Relaxed structures: In0.1875Ga0.8125As0.1875P0.8125/GaAs0.5625P0.4375 on GaAs(001)

Each layer is strained to the substrate's lattice, and an alloy is one quasirandom cell.

A superlattice of the two layers (As19Ga43In5P29), relaxed in r2SCAN:
96
Lattice="7.9917 0 0 0 7.9917 0 0 0 32.8104" pbc="T T T"
Ga 3.989 4.023 0.636
In 0.02 0.02 0.741
Ga 0.012 3.977 0.711
Ga 3.978 7.962 0.694
P 5.961 3.914 1.955
P 2.038 4.003 2.026
P 5.879 0.086 2.078
P 2.112 7.973 2.147
Ga 2.088 2.019 3.382
Ga 5.892 2.038 3.392
Ga 2.043 5.96 3.429
In 5.967 5.957 3.441
As 0.002 2.079 4.681
P 3.982 2.007 4.821
P 0.112 5.904 4.782
P 3.899 5.991 4.88
Ga 3.935 3.995 6.136
Ga 3.972 0 6.186
Ga 0.067 4.01 6.166
In 0.013 7.975 6.212
P 2.027 3.992 7.521
As 5.97 4.007 7.49
P 2.103 7.986 7.627
P 5.882 7.976 7.602
Ga 2.073 2.024 8.849
Ga 5.905 1.987 8.883
Ga 2.039 5.957 8.897
Ga 5.949 5.997 8.929
As 0.014 2.078 10.142
P 0.007 5.905 10.171
P 3.967 2.012 10.265
P 3.985 5.98 10.288
Ga 3.965 0.008 11.586
Ga 0.021 4.017 11.6
Ga 3.979 3.99 11.604
In 0.028 7.964 11.623
P 5.881 0.084 12.947
P 5.991 3.919 12.873
P 2.007 4.011 12.972
P 2.108 7.979 13.047
Ga 2.056 2.008 14.303
Ga 5.937 2.02 14.28
In 5.97 5.977 14.335
Ga 2.036 5.986 14.353
P 4.002 2.017 15.67
As 7.987 1.992 15.651
P 0.096 6.006 15.718
P 3.909 5.984 15.775
Ga 4.016 0.024 17.02
Ga 0.026 4.036 17.024
Ga 3.977 3.978 17.024
Ga 7.976 7.957 17.06
As 2.013 0.012 18.44
As 5.993 4.01 18.389
P 5.983 7.98 18.372
As 2.005 3.989 18.454
Ga 5.996 1.951 19.722
Ga 1.997 1.995 19.844
Ga 2.052 6.001 19.846
Ga 5.947 6.043 19.764
As 4.034 1.993 21.18
As 7.954 1.99 21.185
P 4.028 6.004 21.166
As 7.967 6.005 21.166
Ga 4.057 4.052 22.528
Ga 4.051 7.94 22.537
Ga 7.931 4.004 22.573
Ga 7.937 7.987 22.585
As 2.012 4.012 23.906
P 5.979 4.013 23.918
As 2.011 7.978 23.902
P 5.981 7.977 23.916
Ga 5.946 1.997 25.208
Ga 5.992 5.998 25.25
Ga 2.049 1.99 25.286
Ga 1.998 6.004 25.328
P 4.021 1.984 26.597
As 7.969 1.992 26.61
P 4.02 6.009 26.59
P 7.966 6.003 26.601
Ga 4.012 4.003 27.862
Ga 7.975 4.054 27.946
Ga 4.051 7.985 27.936
Ga 7.933 7.936 27.982
As 2.033 4.024 29.281
As 5.956 4.013 29.317
As 2.01 7.966 29.308
P 5.977 7.972 29.342
Ga 2.013 2.009 30.646
Ga 5.972 1.964 30.661
Ga 2.067 5.985 30.745
Ga 5.924 6.023 30.721
As 0.011 2.078 32.008
As 3.977 1.979 32.083
As 7.986 5.914 32.054
P 4.001 6.01 32.129
